Relaxed crystal structures

Sc2SnTe (R-3m), relaxed in r2SCAN:
{"group": "R-3m", "cell": {"a": 4.159, "c": 20.674}, "sites": [["Sc", "6c", 0, 0, 0.2547], ["Sn", "3a", 0, 0, 0], ["Te", "3b", 0, 0, 0.5]]}

Y2GeTe (R-3m), relaxed in r2SCAN:
{"group": "R-3m", "cell": {"a": 4.25, "c": 21.325}, "sites": [["Y", "6c", 0, 0, 0.2606], ["Ge", "3a", 0, 0, 0], ["Te", "3b", 0, 0, 0.5]]}

ScGe (Fm-3m), relaxed in r2SCAN:
{"group": "Fm-3m", "cell": {"a": 5.519}, "sites": [["Sc", "4a", 0, 0, 0], ["Ge", "4b", 0.5, 0.5, 0.5]]}

ScSn (Fm-3m), relaxed in r2SCAN:
{"group": "Fm-3m", "cell": {"a": 5.905}, "sites": [["Sc", "4a", 0, 0, 0], ["Sn", "4b", 0.5, 0.5, 0.5]]}

Sc2GeSb (R-3m), relaxed in r2SCAN:
{"group": "R-3m", "cell": {"a": 3.947, "c": 20.579}, "sites": [["Sc", "6c", 0, 0, 0.2568], ["Ge", "3a", 0, 0, 0], ["Sb", "3b", 0, 0, 0.5]]}

ScSi (Fm-3m), relaxed in r2SCAN:
{"group": "Fm-3m", "cell": {"a": 5.47}, "sites": [["Sc", "4a", 0, 0, 0], ["Si", "4b", 0.5, 0.5, 0.5]]}

Sc2SnSe (R-3m), relaxed in r2SCAN:
{"group": "R-3m", "cell": {"a": 3.962, "c": 20.303}, "sites": [["Sc", "6c", 0, 0, 0.2466], ["Sn", "3a", 0, 0, 0], ["Se", "3b", 0, 0, 0.5]]}
